Relaxed point defects in LaKSeTe (R3m)

Each is one defect in a periodic cell, named by the atoms that it adds and removes. Nearby atoms may have rearranged, and its site needn't be the most stable one. Unless it was free, the lattice is the bulk crystal's, which may come from another functional.

Te in place of one La atom (K12La11Se12Te13, charge -2, atomic moments summing to 0.6 μB), loosely relaxed in r2SCAN+rVV10:
48
Lattice="-9.0842 2.6224 -7.8257 -2.2711 -9.1784 -7.8257 -11.3553 1.3112 7.8257" pbc="T T T"
K -11.334 -4.033 -12.076
Te -6.853 -6.544 -9.786
Te -9.083 -2.661 -9.769
Te -11.344 -6.578 -9.73
Te -13.608 -2.648 -9.735
Te -3.24 -8.195 -8.017
La -13.619 -5.254 -7.858
La -9.072 -5.253 -7.87
La -4.539 -5.317 -7.866
La -18.25 -5.258 -7.828
La -11.267 -1.312 -7.831
Se -9.078 -7.877 -6.356
Se -13.596 0.024 -6.358
Se -11.352 -3.987 -6.317
Se -6.825 -3.976 -6.349
Se -15.839 -3.92 -6.328
Se -20.175 -3.803 -6.168
Se -9.092 -0.269 -6.224
Se -4.918 -7.852 -5.822
K -13.609 -2.473 -4.269
K -6.892 1.335 -4.308
K -11.305 -6.656 -4.18
K -15.875 -6.557 -4.176
K -9.091 -2.702 -4.151
K -4.636 -2.686 -4.249
K -18.047 -2.569 -4.153
K -11.277 1.22 -4.193
K -15.835 1.326 -4.168
K -7.006 -6.473 -4.076
Te -13.473 -5.036 -2.157
Te -2.356 -1.443 -2.027
Te -15.86 -1.328 -1.86
Te -11.348 -1.346 -1.854
Te -6.79 -1.297 -1.905
Te -18.112 2.599 -1.9
Te -13.596 2.599 -1.868
Te -9.108 -5.229 -1.844
La -4.415 0.049 -0.058
La -6.776 -3.932 -0.043
La -13.617 -0.017 -0.002
La -9.057 -0.016 -0.04
La -18.219 0.069 -0.043
La -11.351 -4.008 0.077
Se -13.644 -2.653 1.542
Se -9.028 -2.6 1.512
Se -15.881 1.283 1.538
Se -11.335 1.29 1.519
K -11.288 -1.313 3.679

Te in place of one La atom (K12La11Se12Te13, charge -4, atomic moments summing to 0.6 μB), loosely relaxed in r2SCAN+rVV10:
48
Lattice="-9.0842 2.6224 -7.8257 -2.2711 -9.1784 -7.8257 -11.3553 1.3112 7.8257" pbc="T T T"
K -11.344 -4.104 -12.221
Te -6.823 -6.489 -9.753
Te -13.732 -2.709 -9.822
Te -9.119 -2.64 -9.811
Te -11.365 -6.518 -9.73
La -11.415 -1.33 -8
La -13.717 -5.248 -7.871
La -9.089 -5.181 -7.855
La -18.596 -5.286 -7.808
Te -8.09 2.114 -6.878
Se -9.106 -7.833 -6.389
Se -11.444 -4.025 -6.357
Se -6.862 -3.865 -6.364
Se -13.649 -0.032 -6.415
Se -15.918 -3.939 -6.315
Se -4.861 -7.693 -6.235
Se -19.98 -3.325 -6.064
Se -9.394 -0.65 -6.136
K -11.183 1.423 -4.403
K -15.664 1.249 -4.316
K -11.469 -6.577 -4.157
K -6.987 -6.547 -4.195
K -4.625 -2.659 -4.233
K -13.614 -2.546 -4.198
K -15.872 -6.544 -4.131
K -9.15 -2.858 -4.09
K -17.922 -2.425 -4.059
K -6.734 1.239 -4.041
Te -17.919 2.445 -2.341
Te -2.374 -1.365 -1.987
Te -9.166 -5.313 -1.891
Te -13.653 -5.105 -1.931
Te -6.869 -1.36 -1.892
Te -11.355 -1.17 -1.943
Te -13.667 2.639 -1.885
Te -15.907 -1.228 -1.782
La -11.416 -3.862 -0.095
La -4.443 0.025 -0.097
La -6.885 -3.994 -0.042
La -15.887 -3.948 -0.017
La -9.084 0.039 -0.04
La -13.673 0.062 -0.023
La -18.37 0.325 -0.021
Se -13.649 -2.572 1.524
Se -9.027 -2.521 1.459
Se -11.376 1.32 1.509
Se -15.856 1.286 1.577
K -11.389 -1.308 3.637

K in place of one Se atom (K13La12Se11Te12, charge +1), loosely relaxed in r2SCAN+rVV10:
48
Lattice="-9.0842 2.6224 -7.8257 -2.2711 -9.1784 -7.8257 -11.3553 1.3112 7.8257" pbc="T T T"
K -9.103 -5.248 -12.176
K -11.838 -3.692 -12.012
Te -6.844 -6.553 -9.835
Te -11.325 -6.534 -9.823
Te -9.103 -2.65 -9.835
Te -13.747 -2.589 -9.659
La -18.137 -5.266 -7.889
La -13.595 -5.243 -7.864
La -9.075 -5.24 -7.871
La -11.38 -1.318 -7.891
La -15.937 -1.334 -7.758
Se -4.572 -7.862 -6.392
Se -11.33 -3.933 -6.35
Se -6.809 -3.93 -6.369
Se -9.097 -0.03 -6.393
Se -9.071 -7.846 -6.349
Se -15.872 -3.988 -6.301
Se -13.622 0.004 -6.319
K -15.879 -6.567 -4.206
K -11.334 -6.546 -4.186
K -6.878 -6.543 -4.195
K -9.106 -2.684 -4.193
K -13.551 -2.624 -4.192
K -4.573 -2.637 -4.207
K -17.732 -2.374 -4.153
K -6.841 0.78 -4.191
K -11.347 1.317 -4.241
K -15.862 1.376 -4.189
Te -9.099 -5.255 -1.855
Te -13.614 -5.245 -1.919
Te -11.337 -1.286 -1.897
Te -2.298 -1.326 -1.936
Te -15.779 -1.244 -1.867
Te -18.16 2.635 -1.917
Te -13.597 2.624 -1.896
Te -6.846 -1.426 -1.833
La -15.893 -3.926 -0.097
La -11.361 -3.895 -0.064
La -18.159 0 -0.101
La -4.561 -0.014 -0.064
La -13.567 0.031 0.011
La -9.07 0.031 -0.04
Se -13.65 -2.624 1.489
Se -9.119 -2.572 1.524
Se -15.907 1.291 1.485
Se -11.306 1.341 1.516
K -11.357 -1.29 3.623
La -11.384 1.295 7.721

K in place of one Se atom (K13La12Se11Te12, charge +3), relaxed in r2SCAN+rVV10:
48
Lattice="-9.0842 2.6224 -7.8257 -2.2711 -9.1784 -7.8257 -11.3553 1.3112 7.8257" pbc="T T T"
K -9.114 -5.229 -12.072
K -11.902 -3.668 -11.947
Te -6.849 -6.56 -9.853
Te -11.323 -6.535 -9.833
Te -9.105 -2.646 -9.845
Te -13.778 -2.579 -9.609
La -17.887 -5.413 -8.059
La -9.059 -5.227 -7.867
La -11.4 -1.357 -7.861
La -13.566 -5.242 -7.837
La -15.953 -1.339 -7.715
Se -4.518 -7.884 -6.42
Se -6.799 -3.928 -6.383
Se -9.082 0.035 -6.413
Se -9.068 -7.829 -6.337
Se -15.928 -4.019 -6.288
Se -11.318 -3.94 -6.334
Se -13.625 0.005 -6.312
K -11.315 1.338 -4.314
K -15.86 -6.564 -4.189
K -11.322 -6.54 -4.182
K -6.881 -6.524 -4.189
K -9.088 -2.696 -4.189
K -4.638 -2.674 -4.236
K -13.559 -2.628 -4.187
K -15.872 1.376 -4.184
K -17.694 -2.351 -4.078
K -6.842 0.728 -4.12
Te -2.426 -1.403 -2.024
Te -11.324 -1.152 -1.975
Te -13.468 2.569 -1.98
Te -13.555 -5.271 -1.862
Te -18.149 2.697 -1.852
Te -9.159 -5.296 -1.763
Te -6.858 -1.463 -1.794
Te -15.739 -1.219 -1.826
La -0.268 -0.152 -0.306
La -11.361 -3.628 -0.234
La -15.898 -3.933 -0.114
La -18.163 0.001 -0.106
La -4.61 -0.018 -0.046
La -9.042 0.056 -0.012
La -13.569 0.042 0.071
Se -13.601 -2.66 1.488
Se -9.18 -2.607 1.536
Se -11.294 1.34 1.53
Se -15.915 1.351 1.494
K -11.34 -1.282 3.642

K in place of one Se atom (K13La12Se11Te12, charge +2, atomic moments summing to 0.3 μB), loosely relaxed in r2SCAN+rVV10:
48
Lattice="-9.0842 2.6224 -7.8257 -2.2711 -9.1784 -7.8257 -11.3553 1.3112 7.8257" pbc="T T T"
K -9.097 -5.238 -12.093
K -11.865 -3.692 -11.994
Te -6.843 -6.556 -9.844
Te -11.327 -6.536 -9.835
Te -9.103 -2.646 -9.842
Te -13.756 -2.586 -9.645
La -18.051 -5.319 -7.954
La -13.58 -5.24 -7.851
La -9.071 -5.236 -7.863
La -11.391 -1.329 -7.878
La -15.945 -1.337 -7.745
Se -4.55 -7.873 -6.405
Se -6.806 -3.93 -6.376
Se -9.093 -0.005 -6.401
Se -9.067 -7.843 -6.349
Se -15.899 -4.004 -6.301
Se -11.326 -3.93 -6.348
Se -13.626 0.003 -6.318
K -11.339 1.321 -4.267
K -15.869 -6.567 -4.202
K -11.329 -6.544 -4.189
K -6.881 -6.536 -4.194
K -9.1 -2.689 -4.193
K -4.599 -2.653 -4.216
K -13.554 -2.626 -4.191
K -6.848 0.758 -4.171
K -15.865 1.377 -4.189
K -17.705 -2.364 -4.13
Te -2.339 -1.346 -1.968
Te -13.595 -5.254 -1.902
Te -11.332 -1.242 -1.925
Te -13.556 2.607 -1.923
Te -18.157 2.653 -1.899
Te -9.125 -5.269 -1.831
Te -6.85 -1.438 -1.821
Te -15.761 -1.231 -1.848
La -15.894 -3.924 -0.101
La -11.361 -3.793 -0.128
La -18.16 -0.003 -0.1
La -4.58 -0.019 -0.054
La -13.564 0.032 0.043
La -9.059 0.042 -0.026
Se -13.626 -2.642 1.492
Se -9.146 -2.588 1.527
Se -15.91 1.32 1.488
Se -11.297 1.345 1.517
K -11.351 -1.281 3.628
La -11.473 1.241 7.649

K in place of one Te atom (K13La12Se12Te11, charge +1), relaxed in r2SCAN+rVV10:
48
Lattice="-9.0842 2.6224 -7.8257 -2.2711 -9.1784 -7.8257 -11.3553 1.3112 7.8257" pbc="T T T"
K -11.356 -3.565 -12.159
K -11.326 -6.571 -10.874
Te -6.94 -6.538 -9.682
Te -13.571 -2.707 -9.696
Te -9.131 -2.731 -9.681
La -18.146 -5.234 -7.896
La -11.351 -1.315 -7.843
La -13.63 -5.248 -7.666
La -9.09 -5.241 -7.645
Se -13.704 -0.041 -6.387
Se -20.468 -3.95 -6.272
Se -15.918 -3.908 -6.313
Se -6.781 -3.909 -6.287
Se -9.049 -7.891 -6.217
Se -4.509 -7.871 -6.25
Se -11.364 -3.885 -6.218
Se -9.075 0.042 -6.243
K -11.684 1.136 -4.337
K -6.478 1.126 -4.343
K -6.768 -6.539 -4.154
K -18.181 -2.631 -4.168
K -9.053 -2.584 -4.153
K -4.543 -2.62 -4.15
K -11.379 -6.566 -4.139
K -15.937 -6.547 -4.14
K -13.636 -2.601 -4.141
K -15.884 1.298 -4.136
Te -13.64 -5.238 -1.888
Te -9.1 -5.249 -1.935
Te -15.912 -1.314 -1.902
Te -2.286 -1.314 -1.875
Te -11.262 -1.228 -1.895
Te -6.865 -1.211 -1.874
Te -18.178 2.613 -1.89
Te -13.513 2.668 -1.897
La -15.921 -3.927 -0.055
La -11.336 -3.914 -0.063
La -6.844 -3.948 -0.077
La -18.179 -0.013 -0.05
La -13.589 0.023 -0.081
La -4.549 0.011 -0.018
La -9.087 -0.005 0.167
Se -13.621 -2.565 1.422
Se -15.843 1.291 1.416
Se -9.075 -2.652 1.518
Se -11.388 1.293 1.591
K -11.373 -1.349 3.685
La -11.361 1.312 7.802

K in place of one Te atom (K13La12Se12Te11, charge +3), relaxed in r2SCAN+rVV10:
48
Lattice="-9.0842 2.6224 -7.8257 -2.2711 -9.1784 -7.8257 -11.3553 1.3112 7.8257" pbc="T T T"
K -11.397 -3.723 -12.183
K -10.598 -6.934 -9.886
Te -7.041 -6.498 -9.655
Te -9.17 -2.797 -9.666
Te -13.602 -2.711 -9.715
La -18.214 -5.22 -7.979
La -11.377 -1.291 -7.858
La -13.853 -5.11 -7.626
La -8.817 -5.001 -7.437
Se -9.239 -7.775 -6.429
Se -11.387 -3.969 -6.359
Se -13.719 -0.008 -6.394
Se -4.574 -7.84 -6.336
Se -20.468 -3.967 -6.328
Se -16.026 -3.871 -6.282
Se -9.071 0.009 -6.326
Se -6.62 -3.778 -6.179
K -6.501 1.127 -4.511
K -11.545 1.227 -4.365
K -15.98 -6.548 -4.158
K -11.415 -6.537 -4.195
K -6.778 -6.547 -4.171
K -13.609 -2.569 -4.161
K -9.082 -2.546 -4.168
K -18.222 -2.684 -4.13
K -4.494 -2.562 -4.133
K -15.865 1.314 -4.145
Te -13.675 -5.246 -1.952
Te -9.104 -5.221 -1.995
Te -15.899 -1.313 -1.952
Te -18.219 2.629 -1.975
Te -2.331 -1.285 -1.878
Te -11.215 -1.202 -1.891
Te -6.971 -1.136 -1.868
Te -13.488 2.684 -1.927
La -11.394 -3.996 -0.102
La -15.859 -3.904 -0.083
La -6.845 -3.938 -0.115
La -13.59 0.012 -0.119
La -18.136 0.052 -0.13
La -4.588 0.029 -0.019
La -9.162 -0.337 0.363
Se -15.821 1.315 1.341
Se -13.607 -2.585 1.414
Se -11.332 1.362 1.454
Se -9.12 -2.845 1.63
K -11.461 -1.382 3.713
La -11.392 1.312 7.777

K in place of one Te atom (K13La12Se12Te11, charge +2, atomic moments summing to 0.4 μB), loosely relaxed in r2SCAN+rVV10:
48
Lattice="-9.0842 2.6224 -7.8257 -2.2711 -9.1784 -7.8257 -11.3553 1.3112 7.8257" pbc="T T T"
K -11.415 -3.658 -12.152
K -10.806 -6.808 -10.604
Te -7.038 -6.515 -9.677
Te -9.167 -2.765 -9.669
Te -13.6 -2.678 -9.701
La -18.179 -5.234 -7.934
La -11.375 -1.292 -7.83
La -13.679 -5.196 -7.686
La -9.026 -5.151 -7.528
Se -13.713 -0.01 -6.369
Se -4.552 -7.848 -6.298
Se -20.464 -3.972 -6.266
Se -15.943 -3.903 -6.322
Se -6.75 -3.864 -6.252
Se -9.059 0.034 -6.264
Se -9.106 -7.854 -6.243
Se -11.39 -3.886 -6.24
K -6.365 1.046 -4.478
K -11.602 1.206 -4.325
K -6.782 -6.539 -4.152
K -18.2 -2.64 -4.165
K -9.069 -2.569 -4.157
K -4.533 -2.605 -4.152
K -15.944 -6.539 -4.146
K -11.406 -6.543 -4.149
K -13.629 -2.585 -4.147
K -15.883 1.311 -4.13
Te -13.66 -5.238 -1.908
Te -9.108 -5.23 -1.946
Te -15.907 -1.321 -1.939
Te -2.318 -1.289 -1.866
Te -11.224 -1.232 -1.888
Te -6.939 -1.146 -1.872
Te -18.209 2.624 -1.929
Te -13.512 2.678 -1.91
La -11.376 -3.961 -0.058
La -15.908 -3.918 -0.075
La -6.842 -3.932 -0.082
La -18.163 0.011 -0.108
La -13.572 0.001 -0.12
La -13.644 -7.86 -0.02
La -4.582 0.025 -0.005
La -9.126 -0.096 0.272
Se -15.8 1.27 1.329
Se -13.636 -2.587 1.423
Se -9.105 -2.697 1.566
Se -11.396 1.327 1.554
K -11.441 -1.355 3.705

K in place of one La atom (K13La11Se12Te12, charge -2), relaxed in r2SCAN+rVV10:
48
Lattice="-9.0842 2.6224 -7.8257 -2.2711 -9.1784 -7.8257 -11.3553 1.3112 7.8257" pbc="T T T"
K -11.359 -6.555 -15.637
K -11.363 -3.964 -12.063
Te -6.834 -6.551 -9.752
Te -9.091 -2.644 -9.754
Te -11.356 -6.554 -9.736
Te -13.642 -2.655 -9.727
La -13.626 -5.241 -7.851
La -9.081 -5.243 -7.857
La -11.319 -1.271 -7.872
La -18.223 -5.246 -7.84
Se -9.109 -7.861 -6.329
Se -11.362 -3.957 -6.331
Se -15.867 -3.924 -6.325
Se -6.825 -3.94 -6.347
Se -13.628 -0.001 -6.321
Se -4.748 -7.757 -6.22
Se -20.234 -3.812 -6.205
Se -9.095 -0.231 -6.22
K -6.879 -6.545 -4.165
K -9.106 -2.682 -4.166
K -4.614 -2.662 -4.204
K -18.092 -2.582 -4.16
K -13.608 -2.566 -4.194
K -15.841 1.302 -4.191
K -11.323 1.334 -4.236
K -6.845 1.325 -4.236
K -15.876 -6.563 -4.135
K -11.39 -6.574 -4.138
Te -13.616 -5.105 -1.958
Te -2.404 -1.387 -1.972
Te -18.047 2.564 -1.957
Te -9.089 -5.244 -1.893
Te -15.89 -1.304 -1.868
Te -11.349 -1.281 -1.884
Te -6.847 -1.303 -1.9
Te -13.601 2.615 -1.883
La -15.877 -3.981 -0.036
La -11.385 -3.975 -0.014
La -6.807 -3.928 -0.039
La -18.203 0.043 -0.036
La -13.635 -0.002 -0.015
La -9.082 0 -0.023
La -4.489 0.013 -0.043
Se -13.631 -2.615 1.531
Se -9.061 -2.601 1.503
Se -15.895 1.307 1.531
Se -11.361 1.31 1.52
K -11.353 -1.288 3.688

K in place of one La atom (K13La11Se12Te12, charge -1, atomic moments summing to 0.6 μB), relaxed in r2SCAN+rVV10:
48
Lattice="-9.0842 2.6224 -7.8257 -2.2711 -9.1784 -7.8257 -11.3553 1.3112 7.8257" pbc="T T T"
K -11.364 -3.967 -12.047
Te -6.824 -6.533 -9.75
Te -9.071 -2.641 -9.751
Te -11.368 -6.562 -9.744
Te -13.646 -2.658 -9.734
La -9.099 -5.253 -7.871
La -13.622 -5.242 -7.859
La -11.321 -1.272 -7.898
La -4.58 -5.299 -7.79
La -18.179 -5.227 -7.783
La -6.88 -1.312 -7.79
K -9.093 2.62 -7.804
Se -13.618 0.005 -6.353
Se -9.107 -7.863 -6.344
Se -11.363 -3.954 -6.345
Se -15.857 -3.918 -6.316
Se -6.844 -3.948 -6.317
Se -4.745 -7.759 -6.22
Se -20.256 -3.827 -6.22
Se -9.095 -0.226 -6.221
K -13.582 -2.533 -4.262
K -15.796 1.309 -4.262
K -11.363 -6.562 -4.172
K -6.892 -6.557 -4.153
K -9.127 -2.683 -4.154
K -4.608 -2.661 -4.184
K -18.104 -2.586 -4.166
K -11.33 1.33 -4.242
K -6.848 1.325 -4.221
K -15.89 -6.559 -4.143
Te -13.63 -5.042 -1.975
Te -2.378 -1.369 -1.984
Te -17.996 2.519 -1.977
Te -9.112 -5.258 -1.876
Te -15.878 -1.298 -1.897
Te -11.38 -1.299 -1.88
Te -6.852 -1.304 -1.908
Te -13.627 2.597 -1.877
La -6.803 -3.925 -0.055
La -4.492 0.013 -0.068
La -11.344 -3.949 0.045
La -13.617 0.006 0.03
La -9.081 0.003 -0.032
Se -13.646 -2.624 1.532
Se -9.051 -2.594 1.512
Se -15.908 1.297 1.532
Se -11.352 1.314 1.53
K -11.359 -1.3 3.68

La in place of one Se atom (K12La13Se11Te12, charge +1, atomic moments summing to 0.9 μB), relaxed in r2SCAN+rVV10:
48
Lattice="-9.0842 2.6224 -7.8257 -2.2711 -9.1784 -7.8257 -11.3553 1.3112 7.8257" pbc="T T T"
K -11.412 -3.906 -11.994
Te -6.792 -6.569 -9.723
Te -11.316 -6.539 -9.743
Te -13.689 -2.649 -9.687
Te -9.082 -2.605 -9.727
La -9.057 -5.233 -7.878
La -17.812 -5.408 -7.831
La -13.55 -5.255 -7.82
La -4.557 -5.246 -7.804
La -11.401 -1.379 -7.836
La -6.817 -1.328 -7.808
La -15.913 -1.323 -7.75
Se -4.638 -7.867 -6.296
Se -9.083 -7.832 -6.281
Se -11.322 -3.954 -6.285
Se -6.829 -3.944 -6.305
Se -9.128 -0.09 -6.299
Se -13.623 -0.004 -6.283
Se -15.763 -3.943 -6.224
K -11.353 -6.556 -4.222
K -6.839 -6.556 -4.168
K -4.664 -2.695 -4.182
K -18.131 -2.607 -4.174
K -9.095 -2.649 -4.169
K -6.807 1.243 -4.171
K -11.296 1.336 -4.237
K -15.876 -6.576 -4.138
K -13.585 -2.609 -4.129
K -15.859 1.333 -4.126
Te -2.466 -1.425 -1.984
Te -9.1 -5.256 -1.855
Te -6.863 -1.355 -1.862
Te -15.886 -1.309 -1.864
Te -11.333 -1.172 -1.925
Te -13.489 2.564 -1.929
Te -13.595 -5.255 -1.803
Te -18.161 2.652 -1.804
La -11.35 -6.555 -0.074
La -0.391 -0.229 -0.104
La -11.32 -3.55 0.01
La -13.626 -0.005 0.033
La -4.622 -0.012 -0.005
La -9.049 0.067 0.007
Se -11.35 1.31 1.547
Se -13.674 -2.578 1.585
Se -9.02 -2.505 1.606
Se -15.877 1.248 1.576
K -11.362 -1.287 3.688

La in place of one Se atom (K12La13Se11Te12, charge +3, atomic moments summing to 1.1 μB), loosely relaxed in r2SCAN+rVV10:
48
Lattice="-9.0842 2.6224 -7.8257 -2.2711 -9.1784 -7.8257 -11.3553 1.3112 7.8257" pbc="T T T"
K -11.557 -3.794 -11.815
Te -6.795 -6.578 -9.738
Te -11.308 -6.515 -9.75
Te -9.079 -2.584 -9.718
Te -13.78 -2.654 -9.601
La -17.673 -5.513 -7.903
La -9.057 -5.231 -7.873
La -13.506 -5.264 -7.763
La -4.562 -5.238 -7.83
La -11.437 -1.419 -7.797
La -6.817 -1.333 -7.786
La -15.905 -1.305 -7.64
La -20.661 -3.789 -7.406
Se -4.497 -7.87 -6.346
Se -9.053 -7.817 -6.255
Se -6.826 -3.957 -6.309
Se -9.141 -0.069 -6.32
Se -15.836 -3.989 -6.183
Se -11.305 -3.967 -6.241
Se -13.617 0.027 -6.244
K -11.254 1.424 -4.309
K -11.321 -6.56 -4.165
K -4.714 -2.765 -4.21
K -15.865 -6.593 -4.103
K -6.854 -6.552 -4.136
K -9.087 -2.685 -4.141
K -13.58 -2.588 -4.113
K -6.831 1.086 -4.073
K -15.887 1.365 -4.089
K -18.026 -2.516 -4.045
Te -2.573 -1.519 -2.068
Te -11.302 -0.982 -2.041
Te -13.413 2.52 -1.95
Te -6.88 -1.416 -1.803
Te -15.835 -1.266 -1.809
Te -13.527 -5.286 -1.748
Te -9.211 -5.368 -1.59
Te -18.126 2.82 -1.603
La -0.518 -0.363 -0.263
La -11.264 -3.328 -0.222
La -4.647 -0.013 0.002
La -9.018 0.124 0.04
La -13.598 -0.013 0.106
Se -13.557 -2.701 1.55
Se -9.087 -2.501 1.611
Se -15.867 1.276 1.595
Se -11.333 1.305 1.594
K -11.322 -1.276 3.721

La in place of one Se atom (K12La13Se11Te12, charge +5), loosely relaxed in r2SCAN+rVV10:
48
Lattice="-9.0842 2.6224 -7.8257 -2.2711 -9.1784 -7.8257 -11.3553 1.3112 7.8257" pbc="T T T"
K -11.581 -3.771 -11.751
Te -6.783 -6.596 -9.733
Te -11.323 -6.52 -9.708
Te -9.078 -2.563 -9.66
Te -13.807 -2.671 -9.548
La -9.036 -5.226 -7.871
La -17.592 -5.58 -7.767
La -11.451 -1.466 -7.761
La -6.827 -1.347 -7.761
La -13.497 -5.285 -7.716
La -15.883 -1.306 -7.594
Se -4.417 -7.829 -6.42
Se -6.794 -3.969 -6.327
Se -9.159 0.006 -6.328
Se -13.61 0.063 -6.25
Se -9.048 -7.836 -6.243
Se -11.295 -3.991 -6.208
Se -15.838 -3.975 -6.121
K -11.273 1.602 -4.373
K -11.285 -6.626 -4.167
K -4.779 -2.837 -4.18
K -9.051 -2.644 -4.209
K -15.874 -6.627 -4.103
K -6.829 -6.578 -4.136
K -13.594 -2.524 -4.145
K -15.933 1.361 -4.084
K -17.997 -2.51 -3.96
K -6.831 1.045 -4.018
Te -11.307 -0.709 -2.18
Te -2.649 -1.602 -2.103
Te -13.493 -5.301 -1.864
Te -13.412 2.473 -1.896
Te -6.928 -1.461 -1.765
Te -15.823 -1.226 -1.778
Te -9.224 -5.454 -1.508
Te -18.137 2.977 -1.316
La -11.161 -3.117 -0.585
La -0.644 -0.42 -0.333
La -15.927 -3.923 -0.057
La -4.684 -0.013 -0.023
La -9.003 0.153 0.064
La -13.583 -0.067 0.152
La -11.676 -6.121 0.359
Se -13.328 -2.977 1.371
Se -9.214 -2.628 1.531
Se -15.843 1.185 1.642
Se -11.333 1.259 1.62
K -11.348 -1.371 3.685

La in place of one Se atom (K12La13Se11Te12, charge -1), loosely relaxed in r2SCAN+rVV10:
48
Lattice="-9.0842 2.6224 -7.8257 -2.2711 -9.1784 -7.8257 -11.3553 1.3112 7.8257" pbc="T T T"
K -11.595 -3.823 -11.934
Te -11.362 -6.564 -9.775
Te -6.842 -6.55 -9.801
Te -9.087 -2.655 -9.802
Te -13.667 -2.592 -9.678
La -9.087 -5.251 -7.889
La -13.671 -5.24 -7.85
La -18.384 -5.129 -7.896
La -11.318 -1.27 -7.868
La -15.959 -1.353 -7.815
Se -9.075 -7.87 -6.363
Se -11.349 -3.927 -6.366
Se -6.818 -3.94 -6.371
Se -4.539 -7.849 -6.31
Se -15.905 -3.935 -6.287
Se -13.607 0.006 -6.34
Se -9.063 -0.011 -6.311
La -20.424 -3.93 -6.177
K -15.942 -6.567 -4.239
K -11.345 -6.553 -4.21
K -6.814 -6.57 -4.206
K -13.59 -2.598 -4.21
K -9.095 -2.618 -4.207
K -4.53 -2.619 -4.178
K -15.856 1.324 -4.212
K -11.368 1.299 -4.181
K -17.933 -2.494 -4.108
K -6.831 1.048 -4.116
Te -13.69 -5.22 -2.037
Te -9.033 -5.216 -2.014
Te -18.174 2.546 -2.036
Te -6.803 -1.368 -1.857
Te -15.835 -1.281 -1.871
Te -2.182 -1.259 -1.872
Te -11.369 -1.39 -1.838
Te -13.703 2.647 -1.837
La -13.388 -7.734 -0.056
La -11.368 -4.181 -0.069
La -15.856 -3.956 -0.047
La -18.162 0.039 -0.047
La -13.622 -0.002 0.025
La -9.099 -0.049 -0.026
La -4.489 0.007 -0.039
Se -13.666 -2.658 1.538
Se -9.086 -2.638 1.538
Se -15.942 1.291 1.534
Se -11.337 1.318 1.507
K -11.384 -1.351 3.587

La in place of one Se atom (K12La13Se11Te12, charge +2, atomic moments summing to 1.4 μB), loosely relaxed in r2SCAN+rVV10:
48
Lattice="-9.0842 2.6224 -7.8257 -2.2711 -9.1784 -7.8257 -11.3553 1.3112 7.8257" pbc="T T T"
K -11.458 -3.881 -11.959
Te -11.307 -6.531 -9.757
Te -6.782 -6.574 -9.735
Te -13.726 -2.654 -9.681
Te -9.082 -2.597 -9.738
La -17.69 -5.475 -7.932
La -9.058 -5.237 -7.893
La -13.496 -5.256 -7.815
La -4.569 -5.241 -7.82
La -11.413 -1.407 -7.844
La -6.82 -1.344 -7.825
La -15.881 -1.305 -7.718
La -20.551 -3.987 -7.592
Se -4.643 -7.863 -6.333
Se -9.079 -7.818 -6.265
Se -15.778 -3.975 -6.251
Se -11.306 -3.96 -6.27
Se -6.835 -3.95 -6.314
Se -9.127 -0.094 -6.337
Se -13.61 0.003 -6.277
K -11.238 1.371 -4.306
K -11.345 -6.555 -4.19
K -6.867 -6.539 -4.155
K -9.093 -2.685 -4.157
K -4.693 -2.711 -4.216
K -15.859 -6.565 -4.13
K -18.1 -2.589 -4.143
K -13.589 -2.623 -4.137
K -6.808 1.184 -4.135
K -15.871 1.336 -4.134
Te -2.524 -1.456 -2.028
Te -11.326 -1.085 -2
Te -13.407 2.527 -2.002
Te -6.885 -1.39 -1.855
Te -15.87 -1.299 -1.868
Te -13.533 -5.269 -1.747
Te -9.185 -5.302 -1.663
Te -18.14 2.715 -1.74
La -0.475 -0.271 -0.169
La -11.314 -3.405 -0.099
La -13.626 -0.007 0.043
La -4.655 -0.008 -0.013
La -9.023 0.115 0.008
Se -15.878 1.28 1.548
Se -11.349 1.31 1.546
Se -13.644 -2.598 1.555
Se -9.053 -2.501 1.578
K -11.345 -1.277 3.696

La in place of one Se atom (K12La13Se11Te12, charge +4, atomic moments summing to 0.5 μB), loosely relaxed in r2SCAN+rVV10:
48
Lattice="-9.0842 2.6224 -7.8257 -2.2711 -9.1784 -7.8257 -11.3553 1.3112 7.8257" pbc="T T T"
K -11.584 -3.806 -11.759
Te -6.798 -6.594 -9.744
Te -11.338 -6.513 -9.704
Te -9.085 -2.586 -9.689
Te -13.796 -2.674 -9.559
La -9.044 -5.226 -7.867
La -11.439 -1.449 -7.764
La -6.827 -1.345 -7.78
La -17.703 -5.583 -7.744
La -13.531 -5.282 -7.719
La -15.893 -1.308 -7.616
Se -4.407 -7.832 -6.417
Se -9.041 -7.835 -6.253
Se -6.79 -3.983 -6.322
Se -9.16 -0.065 -6.327
Se -11.309 -3.992 -6.217
Se -13.624 0.052 -6.246
Se -15.865 -3.982 -6.136
K -11.283 1.595 -4.374
K -4.716 -2.841 -4.18
K -9.055 -2.669 -4.183
K -15.857 -6.629 -4.096
K -11.284 -6.604 -4.147
K -6.846 -6.568 -4.115
K -13.598 -2.558 -4.14
K -6.863 1.114 -4.105
K -15.935 1.373 -4.067
K -18.015 -2.521 -3.989
Te -11.327 -0.73 -2.218
Te -2.589 -1.569 -2.057
Te -13.47 2.513 -1.872
Te -13.489 -5.306 -1.836
Te -6.904 -1.437 -1.791
Te -15.83 -1.252 -1.801
Te -9.242 -5.456 -1.469
Te -18.123 2.92 -1.468
La -11.137 -3.125 -0.566
La -0.515 -0.409 -0.292
La -15.905 -3.934 -0.069
La -4.652 -0.015 -0.022
La -8.999 0.149 0.044
La -13.58 -0.062 0.103
La -11.738 -6.014 0.538
Se -13.33 -2.973 1.404
Se -9.176 -2.594 1.551
Se -15.837 1.142 1.645
Se -11.332 1.255 1.599
K -11.321 -1.335 3.709
